Relaxed crystal structures

Gd3Pt4Se (P4/mmm), relaxed in r2SCAN:
{"group": "P4/mmm", "cell": {"a": 4.109, "c": 10.089}, "sites": [["Pt", "2f", 0, 0.5, 0], ["Gd", "2g", 0, 0, 0.2135], ["Pt", "2h", 0.5, 0.5, 0.2016], ["Se", "1b", 0, 0, 0.5], ["Gd", "1d", 0.5, 0.5, 0.5]]}

Gd3Pt5Se (I4/mmm), relaxed in r2SCAN:
{"group": "I4/mmm", "cell": {"a": 4.124, "c": 42.657}, "sites": [["Pt", "4c", 0, 0.5, 0], ["Gd", "4e", 0, 0, 0.0483], ["Pt", "4e", 0, 0, 0.4513], ["Pt", "8g", 0, 0.5, 0.0972], ["Gd", "4e", 0, 0, 0.1468], ["Pt", "4e", 0, 0, 0.3567], ["Se", "4e", 0, 0, 0.2193], ["Gd", "4e", 0, 0, 0.2922]]}

Gd2ZrPt5Se (I4/mmm), relaxed in r2SCAN:
{"group": "I4/mmm", "cell": {"a": 4.071, "c": 42.324}, "sites": [["Pt", "4c", 0, 0.5, 0], ["Zr", "4e", 0, 0, 0.0476], ["Pt", "4e", 0, 0, 0.4533], ["Pt", "8g", 0, 0.5, 0.0934], ["Gd", "4e", 0, 0, 0.1457], ["Pt", "4e", 0, 0, 0.3588], ["Se", "4e", 0, 0, 0.2191], ["Gd", "4e", 0, 0, 0.2929]]}

Gd2TiPt5Se (I4/mmm), relaxed in r2SCAN:
{"group": "I4/mmm", "cell": {"a": 4.024, "c": 41.949}, "sites": [["Pt", "4c", 0, 0.5, 0], ["Ti", "4e", 0, 0, 0.0464], ["Pt", "4e", 0, 0, 0.455], ["Pt", "8g", 0, 0.5, 0.0898], ["Gd", "4e", 0, 0, 0.1442], ["Pt", "4e", 0, 0, 0.3607], ["Se", "4e", 0, 0, 0.2189], ["Gd", "4e", 0, 0, 0.2937]]}

Gd2NbPt5Se (P4/nmm), relaxed in r2SCAN:
{"group": "P4/nmm", "origin": 2, "cell": {"a": 4.04, "c": 21.104}, "sites": [["Pt", "2a", 0.75, 0.25, 0], ["Nb", "2c", 0.25, 0.25, 0.0914], ["Pt", "2c", 0.25, 0.25, 0.9064], ["Pt", "4f", 0.75, 0.25, 0.1824], ["Gd", "2c", 0.25, 0.25, 0.2912], ["Pt", "2c", 0.25, 0.25, 0.7199], ["Se", "2c", 0.25, 0.25, 0.438], ["Gd", "2c", 0.25, 0.25, 0.586]]}
